Relaxed structures from a DFT study of these cases:
- the reaction MoOCl4 → MoCl4* + O* on bare Mo(110)
- the reaction MoOCl4 → MoOCl3* + Cl* on bare Mo(110)

They can include metastable forms and reference structures, such as a clean host or a free molecule. Learned potentials proposed many of the starting structures, and made any amorphous part.

A slab (Cl4Mo65O), relaxed in r2SCAN+rVV10 with the first 32 atoms held:
70
Lattice="10.8912 0 0 -3.6304 10.2683 0 0 0 25" pbc="T T F"
Mo 0.908 1.284 6
Mo 3.63 1.284 6
Mo 6.353 1.284 6
Mo 9.076 1.284 6
Mo 0 3.851 6
Mo 2.723 3.851 6
Mo 5.446 3.851 6
Mo 8.168 3.851 6
Mo -0.908 6.418 6
Mo 1.815 6.418 6
Mo 4.538 6.418 6
Mo 7.261 6.418 6
Mo -1.815 8.985 6
Mo 0.908 8.985 6
Mo 3.63 8.985 6
Mo 6.353 8.985 6
Mo 0 0 8.223
Mo 2.723 0 8.223
Mo 5.446 0 8.223
Mo 8.168 0 8.223
Mo -0.908 2.567 8.223
Mo 1.815 2.567 8.223
Mo 4.538 2.567 8.223
Mo 7.261 2.567 8.223
Mo -1.815 5.134 8.223
Mo 0.908 5.134 8.223
Mo 3.63 5.134 8.223
Mo 6.353 5.134 8.223
Mo -2.723 7.701 8.223
Mo 0 7.701 8.223
Mo 2.723 7.701 8.223
Mo 5.446 7.701 8.223
Mo 3.643 1.281 10.449
Mo 6.363 1.29 10.445
Mo -0.021 3.845 10.448
Mo 4.542 6.402 10.447
Mo -1.804 8.976 10.447
Mo 0.888 8.998 10.438
Mo 3.653 8.999 10.442
Mo 0.903 1.275 10.471
Mo 9.075 1.296 10.451
Mo 2.697 3.839 10.452
Mo 5.447 3.855 10.457
Mo 8.158 3.861 10.456
Mo -0.905 6.403 10.463
Mo 1.806 6.386 10.461
Mo 7.261 6.432 10.462
Mo 6.364 8.995 10.457
Mo 1.799 2.537 12.547
Mo 2.737 7.763 12.503
Mo 2.699 0.014 12.59
Mo 5.387 0.022 12.624
Mo 8.153 0.026 12.611
Mo 4.568 2.527 12.576
Mo 7.293 2.539 12.584
Mo -0.916 2.611 12.575
Mo -1.809 5.13 12.601
Mo -2.682 7.691 12.589
Mo -0.038 7.754 12.623
Mo -3.609 10.251 12.558
Mo 3.646 5.101 12.66
Mo 6.384 5.112 12.657
Mo 0.907 5.158 12.703
Mo 5.438 7.666 12.696
O 2.26 5.513 14.183
Cl 1.656 8.495 14.636
Mo 3.69 6.784 14.697
Cl 5.085 4.695 14.802
Cl 5.122 9.034 14.769
Cl 3.767 6.934 17.037

A slab (Cl4Mo65O), relaxed in r2SCAN+rVV10 with the first 32 atoms held:
70
Lattice="10.8912 0 0 -3.6304 10.2683 0 0 0 25" pbc="T T F"
Mo 0.908 1.284 6
Mo 3.63 1.284 6
Mo 6.353 1.284 6
Mo 9.076 1.284 6
Mo 0 3.851 6
Mo 2.723 3.851 6
Mo 5.446 3.851 6
Mo 8.168 3.851 6
Mo -0.908 6.418 6
Mo 1.815 6.418 6
Mo 4.538 6.418 6
Mo 7.261 6.418 6
Mo -1.815 8.985 6
Mo 0.908 8.985 6
Mo 3.63 8.985 6
Mo 6.353 8.985 6
Mo 0 0 8.223
Mo 2.723 0 8.223
Mo 5.446 0 8.223
Mo 8.168 0 8.223
Mo -0.908 2.567 8.223
Mo 1.815 2.567 8.223
Mo 4.538 2.567 8.223
Mo 7.261 2.567 8.223
Mo -1.815 5.134 8.223
Mo 0.908 5.134 8.223
Mo 3.63 5.134 8.223
Mo 6.353 5.134 8.223
Mo -2.723 7.701 8.223
Mo 0 7.701 8.223
Mo 2.723 7.701 8.223
Mo 5.446 7.701 8.223
Mo 6.377 1.288 10.441
Mo 2.707 3.835 10.437
Mo 8.173 3.847 10.441
Mo -0.904 6.394 10.441
Mo 1.79 6.383 10.436
Mo 3.655 9.02 10.435
Mo 6.362 9.004 10.437
Mo 0.905 1.285 10.458
Mo 3.648 1.275 10.457
Mo 9.073 1.298 10.463
Mo -0.015 3.849 10.463
Mo 5.44 3.864 10.48
Mo 4.529 6.424 10.457
Mo 7.246 6.419 10.48
Mo -1.801 8.971 10.457
Mo 0.901 8.989 10.457
Mo 1.843 2.562 12.547
Mo -3.617 10.244 12.547
Mo 2.645 0.055 12.61
Mo 4.56 2.54 12.564
Mo 7.251 2.567 12.591
Mo 9.975 2.573 12.571
Mo -1.818 5.143 12.591
Mo 0.903 5.194 12.639
Mo -2.691 7.69 12.564
Mo 2.687 7.727 12.574
Mo 4.48 10.252 12.639
Mo 3.638 5.075 12.675
Mo 6.439 5.073 12.652
Mo -0.001 7.708 12.67
Mo 5.503 7.713 12.676
Mo 1.808 10.267 12.669
O 5.146 5.987 13.956
Cl 0.228 9.466 14.531
Mo 3.574 7.095 14.666
Cl 2.301 4.949 14.846
Cl 5.169 9.012 14.848
Cl 2.387 7.93 16.461

A slab (Cl4Mo65O), relaxed in r2SCAN+rVV10 with the first 32 atoms held:
70
Lattice="10.8912 0 0 -3.6304 10.2683 0 0 0 25" pbc="T T F"
Mo 0.908 1.284 6
Mo 3.63 1.284 6
Mo 6.353 1.284 6
Mo 9.076 1.284 6
Mo 0 3.851 6
Mo 2.723 3.851 6
Mo 5.446 3.851 6
Mo 8.168 3.851 6
Mo -0.908 6.418 6
Mo 1.815 6.418 6
Mo 4.538 6.418 6
Mo 7.261 6.418 6
Mo -1.815 8.985 6
Mo 0.908 8.985 6
Mo 3.63 8.985 6
Mo 6.353 8.985 6
Mo 0 0 8.223
Mo 2.723 0 8.223
Mo 5.446 0 8.223
Mo 8.168 0 8.223
Mo -0.908 2.567 8.223
Mo 1.815 2.567 8.223
Mo 4.538 2.567 8.223
Mo 7.261 2.567 8.223
Mo -1.815 5.134 8.223
Mo 0.908 5.134 8.223
Mo 3.63 5.134 8.223
Mo 6.353 5.134 8.223
Mo -2.723 7.701 8.223
Mo 0 7.701 8.223
Mo 2.723 7.701 8.223
Mo 5.446 7.701 8.223
Mo 9.076 1.278 10.448
Mo 0.007 3.876 10.434
Mo 2.711 3.868 10.433
Mo -0.886 6.429 10.426
Mo 4.526 6.419 10.426
Mo 0.903 8.986 10.431
Mo 3.611 8.969 10.424
Mo 0.907 1.294 10.491
Mo 3.622 1.281 10.478
Mo 6.344 1.268 10.457
Mo 5.438 3.851 10.463
Mo 8.168 3.864 10.454
Mo 1.814 6.421 10.452
Mo 7.264 6.419 10.472
Mo -1.828 9.001 10.501
Mo 6.364 8.971 10.456
Mo 4.442 2.644 12.547
Mo 2.75 7.701 12.538
Mo 4.56 10.211 12.54
Mo 9.932 2.546 12.623
Mo 0.852 5.088 12.56
Mo 3.609 5.139 12.591
Mo 6.25 5.172 12.58
Mo -2.619 7.638 12.581
Mo 0.017 7.726 12.595
Mo 5.442 7.742 12.64
Mo -0.75 10.218 12.623
Mo 5.492 0.075 12.674
Mo 1.746 2.567 12.655
Mo 7.193 2.639 12.716
Mo 9.061 5.114 12.656
Mo 10.836 0.041 12.9
O 7.009 0.942 13.963
Mo 8.96 1.325 14.506
Cl 1.727 0.91 14.554
Cl 7.48 4.482 14.601
Cl 6.983 8.356 14.56
Cl 9.981 1.547 16.54

A slab (Cl4Mo65O), relaxed in r2SCAN+rVV10 with the first 32 atoms held:
70
Lattice="10.8912 0 0 -3.6304 10.2683 0 0 0 25" pbc="T T F"
Mo 0.908 1.284 6
Mo 3.63 1.284 6
Mo 6.353 1.284 6
Mo 9.076 1.284 6
Mo 0 3.851 6
Mo 2.723 3.851 6
Mo 5.446 3.851 6
Mo 8.168 3.851 6
Mo -0.908 6.418 6
Mo 1.815 6.418 6
Mo 4.538 6.418 6
Mo 7.261 6.418 6
Mo -1.815 8.985 6
Mo 0.908 8.985 6
Mo 3.63 8.985 6
Mo 6.353 8.985 6
Mo 0 0 8.223
Mo 2.723 0 8.223
Mo 5.446 0 8.223
Mo 8.168 0 8.223
Mo -0.908 2.567 8.223
Mo 1.815 2.567 8.223
Mo 4.538 2.567 8.223
Mo 7.261 2.567 8.223
Mo -1.815 5.134 8.223
Mo 0.908 5.134 8.223
Mo 3.63 5.134 8.223
Mo 6.353 5.134 8.223
Mo -2.723 7.701 8.223
Mo 0 7.701 8.223
Mo 2.723 7.701 8.223
Mo 5.446 7.701 8.223
Mo 3.615 1.268 10.437
Mo 9.081 1.28 10.441
Mo 0.004 3.827 10.441
Mo 2.698 3.816 10.435
Mo 7.27 6.437 10.437
Mo 4.562 6.453 10.436
Mo 3.654 8.989 10.441
Mo 0.893 1.282 10.463
Mo 6.347 1.297 10.48
Mo 5.436 3.857 10.457
Mo 8.154 3.852 10.48
Mo -0.894 6.404 10.457
Mo 1.808 6.422 10.457
Mo -1.818 8.987 10.458
Mo 0.925 8.976 10.457
Mo 6.35 8.999 10.463
Mo -2.708 7.676 12.547
Mo -0.88 10.263 12.547
Mo 8.159 -0.001 12.591
Mo 10.883 0.006 12.571
Mo -0.911 2.576 12.591
Mo 1.812 2.627 12.639
Mo -1.783 5.123 12.564
Mo 3.594 5.159 12.574
Mo 5.387 7.686 12.639
Mo -0.078 7.756 12.61
Mo 1.836 10.242 12.564
Mo 4.546 2.508 12.676
Mo 7.347 2.506 12.652
Mo 0.907 5.141 12.669
Mo 6.412 5.146 12.675
Mo 2.717 7.699 12.67
O 6.055 3.42 13.956
Cl 1.136 6.898 14.531
Mo 4.486 4.533 14.665
Cl 3.21 2.389 14.848
Cl 6.083 6.45 14.845
Cl 3.303 5.374 16.46

A slab (Cl4Mo65O), relaxed in r2SCAN+rVV10 with the first 32 atoms held:
70
Lattice="10.8912 0 0 -3.6304 10.2683 0 0 0 25" pbc="T T F"
Mo 0.908 1.284 6
Mo 3.63 1.284 6
Mo 6.353 1.284 6
Mo 9.076 1.284 6
Mo 0 3.851 6
Mo 2.723 3.851 6
Mo 5.446 3.851 6
Mo 8.168 3.851 6
Mo -0.908 6.418 6
Mo 1.815 6.418 6
Mo 4.538 6.418 6
Mo 7.261 6.418 6
Mo -1.815 8.985 6
Mo 0.908 8.985 6
Mo 3.63 8.985 6
Mo 6.353 8.985 6
Mo 0 0 8.223
Mo 2.723 0 8.223
Mo 5.446 0 8.223
Mo 8.168 0 8.223
Mo -0.908 2.567 8.223
Mo 1.815 2.567 8.223
Mo 4.538 2.567 8.223
Mo 7.261 2.567 8.223
Mo -1.815 5.134 8.223
Mo 0.908 5.134 8.223
Mo 3.63 5.134 8.223
Mo 6.353 5.134 8.223
Mo -2.723 7.701 8.223
Mo 0 7.701 8.223
Mo 2.723 7.701 8.223
Mo 5.446 7.701 8.223
Mo 0.913 1.299 10.44
Mo 3.639 1.279 10.436
Mo 6.368 1.283 10.448
Mo 9.086 1.303 10.434
Mo -0.016 3.848 10.444
Mo 5.451 3.849 10.435
Mo 8.164 3.861 10.442
Mo -0.913 6.422 10.446
Mo -1.83 8.992 10.444
Mo 2.72 3.85 10.469
Mo 1.807 6.405 10.462
Mo 4.5 6.41 10.466
Mo 7.257 6.426 10.456
Mo 0.924 8.971 10.47
Mo 3.638 8.979 10.476
Mo 6.346 9.002 10.46
Mo -0.898 2.59 12.547
Mo 2.707 0.015 12.559
Mo 5.368 0.007 12.618
Mo 10.869 0.008 12.603
Mo 1.82 2.539 12.555
Mo 4.536 2.55 12.582
Mo 7.25 2.6 12.574
Mo 3.7 5.053 12.597
Mo 6.361 5.119 12.588
Mo 9.072 5.142 12.584
Mo 0.861 5.169 12.6
Mo -2.676 7.653 12.63
Mo -0.089 7.741 12.557
Mo 8.148 0.123 12.677
Mo 5.434 7.695 12.683
Mo 2.819 7.718 12.821
Cl 2.303 5.709 14.528
Cl 7.008 8.604 14.629
O 8.317 0.104 14.661
Mo 4.33 8.597 14.841
Cl 1.894 9.001 14.874
Cl 4.518 7.178 16.64

A slab (Cl4Mo65O), relaxed in r2SCAN+rVV10 with the first 32 atoms held:
70
Lattice="10.8912 0 0 -3.6304 10.2683 0 0 0 25" pbc="T T F"
Mo 0.908 1.284 6
Mo 3.63 1.284 6
Mo 6.353 1.284 6
Mo 9.076 1.284 6
Mo 0 3.851 6
Mo 2.723 3.851 6
Mo 5.446 3.851 6
Mo 8.168 3.851 6
Mo -0.908 6.418 6
Mo 1.815 6.418 6
Mo 4.538 6.418 6
Mo 7.261 6.418 6
Mo -1.815 8.985 6
Mo 0.908 8.985 6
Mo 3.63 8.985 6
Mo 6.353 8.985 6
Mo 0 0 8.223
Mo 2.723 0 8.223
Mo 5.446 0 8.223
Mo 8.168 0 8.223
Mo -0.908 2.567 8.223
Mo 1.815 2.567 8.223
Mo 4.538 2.567 8.223
Mo 7.261 2.567 8.223
Mo -1.815 5.134 8.223
Mo 0.908 5.134 8.223
Mo 3.63 5.134 8.223
Mo 6.353 5.134 8.223
Mo -2.723 7.701 8.223
Mo 0 7.701 8.223
Mo 2.723 7.701 8.223
Mo 5.446 7.701 8.223
Mo 8.182 3.862 10.419
Mo -0.906 6.417 10.439
Mo 1.835 6.426 10.45
Mo 4.54 6.441 10.433
Mo 7.263 6.415 10.446
Mo -1.814 8.975 10.443
Mo 0.901 8.966 10.433
Mo 0.911 1.271 10.462
Mo 3.627 1.278 10.482
Mo 6.345 1.285 10.453
Mo 9.066 1.291 10.453
Mo 0.014 3.848 10.461
Mo 2.731 3.843 10.476
Mo 5.441 3.851 10.464
Mo 3.625 8.997 10.459
Mo 6.352 8.99 10.47
Mo 7.286 2.574 12.598
Mo 9.93 2.561 12.585
Mo 0.844 5.127 12.577
Mo 3.703 5.137 12.648
Mo 6.38 5.149 12.581
Mo 9.023 5.153 12.563
Mo -2.7 7.694 12.587
Mo -0.017 7.691 12.561
Mo 2.673 7.694 12.649
Mo 5.452 7.694 12.554
Mo 1.844 10.223 12.604
Mo 4.583 10.231 12.597
Mo 7.236 10.237 12.56
Mo -0.862 10.259 12.647
Mo 1.768 2.5 12.65
Mo 4.517 2.644 12.69
Cl 5.998 1.532 14.489
Cl 0.549 3.8 14.748
Mo 3.088 3.747 14.843
Cl 2.484 1.251 14.882
Cl 3.078 6.294 14.871
O 4.365 3.642 15.94

A slab (Cl4Mo65O), relaxed in r2SCAN+rVV10 with the first 32 atoms held:
70
Lattice="10.8912 0 0 -3.6304 10.2683 0 0 0 25" pbc="T T F"
Mo 0.908 1.284 6
Mo 3.63 1.284 6
Mo 6.353 1.284 6
Mo 9.076 1.284 6
Mo 0 3.851 6
Mo 2.723 3.851 6
Mo 5.446 3.851 6
Mo 8.168 3.851 6
Mo -0.908 6.418 6
Mo 1.815 6.418 6
Mo 4.538 6.418 6
Mo 7.261 6.418 6
Mo -1.815 8.985 6
Mo 0.908 8.985 6
Mo 3.63 8.985 6
Mo 6.353 8.985 6
Mo 0 0 8.223
Mo 2.723 0 8.223
Mo 5.446 0 8.223
Mo 8.168 0 8.223
Mo -0.908 2.567 8.223
Mo 1.815 2.567 8.223
Mo 4.538 2.567 8.223
Mo 7.261 2.567 8.223
Mo -1.815 5.134 8.223
Mo 0.908 5.134 8.223
Mo 3.63 5.134 8.223
Mo 6.353 5.134 8.223
Mo -2.723 7.701 8.223
Mo 0 7.701 8.223
Mo 2.723 7.701 8.223
Mo 5.446 7.701 8.223
Mo 0 3.833 10.436
Mo 2.705 3.825 10.43
Mo 5.458 3.858 10.428
Mo 7.26 6.426 10.443
Mo -1.819 8.967 10.426
Mo 6.356 8.995 10.446
Mo 0.916 1.271 10.473
Mo 3.627 1.284 10.464
Mo 6.355 1.285 10.452
Mo 9.075 1.285 10.452
Mo 8.162 3.861 10.464
Mo -0.89 6.409 10.47
Mo 1.817 6.41 10.472
Mo 4.546 6.42 10.463
Mo 0.918 8.973 10.477
Mo 3.639 8.989 10.453
Mo -1.813 5.126 12.546
Mo 0.011 0.007 12.556
Mo 8.145 0.018 12.595
Mo 4.552 2.525 12.599
Mo 7.246 2.543 12.571
Mo -0.899 2.555 12.581
Mo 1.744 2.654 12.632
Mo 0.975 5.096 12.643
Mo 3.696 5.103 12.594
Mo -2.712 7.708 12.575
Mo 5.516 7.715 12.588
Mo -0.079 7.79 12.615
Mo -0.878 10.239 12.639
Mo 1.87 10.238 12.564
Mo 6.356 5.138 12.72
Mo 2.758 7.668 12.737
Cl 3.072 1.694 14.519
Cl 1.051 6.815 14.556
Cl 4.388 8.34 14.847
Mo 4.489 5.925 14.868
Cl 6.664 5.034 15.221
O 3.425 4.993 15.782

A slab (Cl4Mo65O), relaxed in r2SCAN+rVV10 with the first 32 atoms held:
70
Lattice="10.8912 0 0 -3.6304 10.2683 0 0 0 25" pbc="T T F"
Mo 0.908 1.284 6
Mo 3.63 1.284 6
Mo 6.353 1.284 6
Mo 9.076 1.284 6
Mo 0 3.851 6
Mo 2.723 3.851 6
Mo 5.446 3.851 6
Mo 8.168 3.851 6
Mo -0.908 6.418 6
Mo 1.815 6.418 6
Mo 4.538 6.418 6
Mo 7.261 6.418 6
Mo -1.815 8.985 6
Mo 0.908 8.985 6
Mo 3.63 8.985 6
Mo 6.353 8.985 6
Mo 0 0 8.223
Mo 2.723 0 8.223
Mo 5.446 0 8.223
Mo 8.168 0 8.223
Mo -0.908 2.567 8.223
Mo 1.815 2.567 8.223
Mo 4.538 2.567 8.223
Mo 7.261 2.567 8.223
Mo -1.815 5.134 8.223
Mo 0.908 5.134 8.223
Mo 3.63 5.134 8.223
Mo 6.353 5.134 8.223
Mo -2.723 7.701 8.223
Mo 0 7.701 8.223
Mo 2.723 7.701 8.223
Mo 5.446 7.701 8.223
Mo 3.608 1.275 10.43
Mo -0.008 3.829 10.44
Mo 5.464 3.838 10.43
Mo 7.27 6.439 10.446
Mo -1.79 8.99 10.438
Mo 3.639 9 10.421
Mo 0.893 1.283 10.452
Mo 6.347 1.292 10.451
Mo 9.053 1.295 10.457
Mo 2.704 3.852 10.473
Mo 8.152 3.861 10.469
Mo -0.901 6.41 10.465
Mo 1.824 6.412 10.462
Mo 4.548 6.416 10.482
Mo 0.927 8.977 10.457
Mo 6.357 8.987 10.467
Mo 4.492 2.477 12.539
Mo -0.915 10.24 12.539
Mo 10.879 0.026 12.561
Mo 1.793 2.591 12.65
Mo 9.982 2.564 12.584
Mo -1.736 5.081 12.584
Mo 0.903 5.14 12.636
Mo 3.718 5.095 12.622
Mo -2.687 7.669 12.6
Mo -0.08 7.726 12.596
Mo 2.732 7.695 12.63
Mo 5.394 7.768 12.599
Mo 1.833 10.207 12.557
Mo 4.531 10.265 12.568
Mo 6.326 5.11 12.733
Mo 7.225 2.58 12.758
Cl 2.315 6.059 14.509
Cl 6.779 6.952 14.488
Cl 3.33 2.386 14.835
Mo 5.359 3.809 14.849
Cl 7.089 2.175 15.245
O 5.168 5.063 15.954

A slab (Cl4Mo65O), relaxed in r2SCAN+rVV10 with the first 32 atoms held:
70
Lattice="10.8912 0 0 -3.6304 10.2683 0 0 0 25" pbc="T T F"
Mo 0.908 1.284 6
Mo 3.63 1.284 6
Mo 6.353 1.284 6
Mo 9.076 1.284 6
Mo 0 3.851 6
Mo 2.723 3.851 6
Mo 5.446 3.851 6
Mo 8.168 3.851 6
Mo -0.908 6.418 6
Mo 1.815 6.418 6
Mo 4.538 6.418 6
Mo 7.261 6.418 6
Mo -1.815 8.985 6
Mo 0.908 8.985 6
Mo 3.63 8.985 6
Mo 6.353 8.985 6
Mo 0 0 8.223
Mo 2.723 0 8.223
Mo 5.446 0 8.223
Mo 8.168 0 8.223
Mo -0.908 2.567 8.223
Mo 1.815 2.567 8.223
Mo 4.538 2.567 8.223
Mo 7.261 2.567 8.223
Mo -1.815 5.134 8.223
Mo 0.908 5.134 8.223
Mo 3.63 5.134 8.223
Mo 6.353 5.134 8.223
Mo -2.723 7.701 8.223
Mo 0 7.701 8.223
Mo 2.723 7.701 8.223
Mo 5.446 7.701 8.223
Mo 3.635 1.258 10.434
Mo 6.367 1.302 10.427
Mo 9.069 1.307 10.447
Mo 2.701 3.831 10.429
Mo 5.455 3.84 10.446
Mo -0.917 6.401 10.448
Mo 6.356 9.017 10.432
Mo 0.904 1.285 10.466
Mo -0.015 3.861 10.452
Mo 8.158 3.863 10.467
Mo 1.813 6.407 10.501
Mo 4.535 6.415 10.477
Mo 7.254 6.434 10.454
Mo -1.808 8.98 10.45
Mo 0.916 8.981 10.452
Mo 3.636 8.994 10.458
Mo 0.006 0.001 12.541
Mo 1.787 2.572 12.539
Mo 2.671 0.043 12.599
Mo 8.108 0.01 12.644
Mo 4.56 2.54 12.591
Mo -0.908 2.609 12.593
Mo 7.306 2.551 12.571
Mo 3.635 5.025 12.569
Mo -1.8 5.155 12.579
Mo -2.703 7.706 12.597
Mo 5.489 7.723 12.643
Mo -0.101 7.759 12.603
Mo 1.804 10.258 12.584
Mo 0.931 5.172 12.686
Mo 6.327 5.195 12.73
Mo 2.691 7.681 12.712
O 2.537 6.021 13.984
Cl 1.232 8.753 14.538
Mo 4.534 6.45 14.589
Cl 4.931 3.963 14.689
Cl 4.834 9.018 14.808
Cl 5.895 6.489 16.466

A slab (Cl4Mo65O), relaxed in r2SCAN+rVV10 with the first 32 atoms held:
70
Lattice="10.8912 0 0 -3.6304 10.2683 0 0 0 25" pbc="T T F"
Mo 0.908 1.284 6
Mo 3.63 1.284 6
Mo 6.353 1.284 6
Mo 9.076 1.284 6
Mo 0 3.851 6
Mo 2.723 3.851 6
Mo 5.446 3.851 6
Mo 8.168 3.851 6
Mo -0.908 6.418 6
Mo 1.815 6.418 6
Mo 4.538 6.418 6
Mo 7.261 6.418 6
Mo -1.815 8.985 6
Mo 0.908 8.985 6
Mo 3.63 8.985 6
Mo 6.353 8.985 6
Mo 0 0 8.223
Mo 2.723 0 8.223
Mo 5.446 0 8.223
Mo 8.168 0 8.223
Mo -0.908 2.567 8.223
Mo 1.815 2.567 8.223
Mo 4.538 2.567 8.223
Mo 7.261 2.567 8.223
Mo -1.815 5.134 8.223
Mo 0.908 5.134 8.223
Mo 3.63 5.134 8.223
Mo 6.353 5.134 8.223
Mo -2.723 7.701 8.223
Mo 0 7.701 8.223
Mo 2.723 7.701 8.223
Mo 5.446 7.701 8.223
Mo 3.605 1.281 10.418
Mo 9.079 1.29 10.442
Mo 5.422 3.84 10.447
Mo 8.191 3.831 10.447
Mo 1.827 6.397 10.449
Mo 7.267 6.438 10.435
Mo -1.812 8.995 10.439
Mo 0.903 1.286 10.468
Mo 6.356 1.28 10.481
Mo 2.716 3.841 10.453
Mo -0.009 3.85 10.458
Mo -0.906 6.421 10.458
Mo 4.534 6.415 10.471
Mo 0.921 8.975 10.461
Mo 3.648 8.982 10.49
Mo 6.356 9.011 10.455
Mo 10.877 0.014 12.55
Mo 6.385 5.101 12.533
Mo 5.339 0.044 12.592
Mo 7.316 2.528 12.611
Mo 1.836 2.566 12.569
Mo 4.509 2.57 12.636
Mo 9.951 2.554 12.601
Mo -1.753 5.106 12.632
Mo 0.883 5.145 12.579
Mo -2.692 7.7 12.618
Mo 0.012 7.708 12.553
Mo -0.91 10.264 12.576
Mo 3.643 5.161 12.69
Mo 2.668 7.686 12.7
Mo 5.556 7.689 12.675
Mo 4.498 10.239 12.714
O 2.989 9.41 13.809
Mo 5.328 6.019 14.604
Cl 5.882 3.425 14.656
Cl 7.924 6.114 14.71
Cl 2.857 6.076 14.926
Cl 5.393 8.403 15.135

A slab (Cl4Mo65O), relaxed in r2SCAN+rVV10 with the first 32 atoms held:
70
Lattice="10.8912 0 0 -3.6304 10.2683 0 0 0 25" pbc="T T F"
Mo 0.908 1.284 6
Mo 3.63 1.284 6
Mo 6.353 1.284 6
Mo 9.076 1.284 6
Mo 0 3.851 6
Mo 2.723 3.851 6
Mo 5.446 3.851 6
Mo 8.168 3.851 6
Mo -0.908 6.418 6
Mo 1.815 6.418 6
Mo 4.538 6.418 6
Mo 7.261 6.418 6
Mo -1.815 8.985 6
Mo 0.908 8.985 6
Mo 3.63 8.985 6
Mo 6.353 8.985 6
Mo 0 0 8.223
Mo 2.723 0 8.223
Mo 5.446 0 8.223
Mo 8.168 0 8.223
Mo -0.908 2.567 8.223
Mo 1.815 2.567 8.223
Mo 4.538 2.567 8.223
Mo 7.261 2.567 8.223
Mo -1.815 5.134 8.223
Mo 0.908 5.134 8.223
Mo 3.63 5.134 8.223
Mo 6.353 5.134 8.223
Mo -2.723 7.701 8.223
Mo 0 7.701 8.223
Mo 2.723 7.701 8.223
Mo 5.446 7.701 8.223
Mo 3.628 1.276 10.433
Mo 9.086 1.282 10.432
Mo 2.715 3.839 10.444
Mo -0.888 6.413 10.449
Mo 1.811 6.409 10.434
Mo 7.273 6.425 10.434
Mo 0.907 1.279 10.462
Mo 6.351 1.286 10.48
Mo 5.423 3.845 10.455
Mo 8.18 3.841 10.455
Mo -0.01 3.851 10.451
Mo 4.554 6.426 10.46
Mo -1.812 8.989 10.459
Mo 0.921 8.98 10.458
Mo 3.643 8.981 10.489
Mo 6.347 9.003 10.456
Mo 1.822 2.552 12.545
Mo 10.859 0.009 12.585
Mo 5.372 0.053 12.621
Mo -0.875 2.521 12.586
Mo 7.361 2.551 12.581
Mo -1.748 5.11 12.623
Mo 6.368 5.127 12.594
Mo 0.878 5.16 12.633
Mo 3.604 5.152 12.595
Mo -0.008 7.714 12.569
Mo 8.162 7.702 12.551
Mo -0.897 10.243 12.576
Mo 4.531 2.537 12.712
Mo 2.671 7.722 12.656
Mo 5.561 7.662 12.711
Mo 4.532 10.247 12.671
O 3.092 9.39 13.809
Mo 4.984 5.097 14.625
Cl 7.479 4.323 14.702
Cl 2.481 5.762 14.786
Cl 4.446 2.796 15.191
Cl 5.493 7.413 15.197

A slab (Cl4Mo65O), relaxed in r2SCAN+rVV10 with the first 32 atoms held:
70
Lattice="10.8912 0 0 -3.6304 10.2683 0 0 0 25" pbc="T T F"
Mo 0.908 1.284 6
Mo 3.63 1.284 6
Mo 6.353 1.284 6
Mo 9.076 1.284 6
Mo 0 3.851 6
Mo 2.723 3.851 6
Mo 5.446 3.851 6
Mo 8.168 3.851 6
Mo -0.908 6.418 6
Mo 1.815 6.418 6
Mo 4.538 6.418 6
Mo 7.261 6.418 6
Mo -1.815 8.985 6
Mo 0.908 8.985 6
Mo 3.63 8.985 6
Mo 6.353 8.985 6
Mo 0 0 8.223
Mo 2.723 0 8.223
Mo 5.446 0 8.223
Mo 8.168 0 8.223
Mo -0.908 2.567 8.223
Mo 1.815 2.567 8.223
Mo 4.538 2.567 8.223
Mo 7.261 2.567 8.223
Mo -1.815 5.134 8.223
Mo 0.908 5.134 8.223
Mo 3.63 5.134 8.223
Mo 6.353 5.134 8.223
Mo -2.723 7.701 8.223
Mo 0 7.701 8.223
Mo 2.723 7.701 8.223
Mo 5.446 7.701 8.223
Mo 0.891 1.28 10.432
Mo 3.614 1.253 10.442
Mo 6.33 1.281 10.448
Mo -0.882 6.408 10.435
Mo 4.551 6.431 10.437
Mo 7.283 6.446 10.431
Mo 0.906 8.958 10.427
Mo 6.341 9.01 10.442
Mo 9.056 1.292 10.467
Mo 2.742 3.837 10.489
Mo 5.45 3.837 10.485
Mo 0.005 3.852 10.468
Mo 8.169 3.878 10.456
Mo 1.832 6.405 10.465
Mo -1.814 8.981 10.461
Mo 3.626 8.987 10.46
Mo -2.689 7.721 12.525
Mo -0.902 10.244 12.548
Mo 10.88 0.004 12.591
Mo -0.818 2.509 12.574
Mo 1.784 2.549 12.638
Mo 0.819 5.164 12.59
Mo 6.402 5.25 12.587
Mo 0.011 7.674 12.595
Mo 2.695 7.678 12.565
Mo 5.399 7.711 12.631
Mo 1.813 10.257 12.617
Mo 4.58 10.266 12.588
Mo 4.495 2.473 12.662
Mo 7.228 2.617 12.702
Mo 3.679 5.049 12.689
Mo -1.796 5.102 12.68
O 7.671 4.269 13.977
Mo 5.651 3.848 14.552
Cl 6.15 1.318 14.723
Cl 3.108 3.493 14.7
Cl 5.544 6.386 14.809
Cl 5.907 3.817 16.895
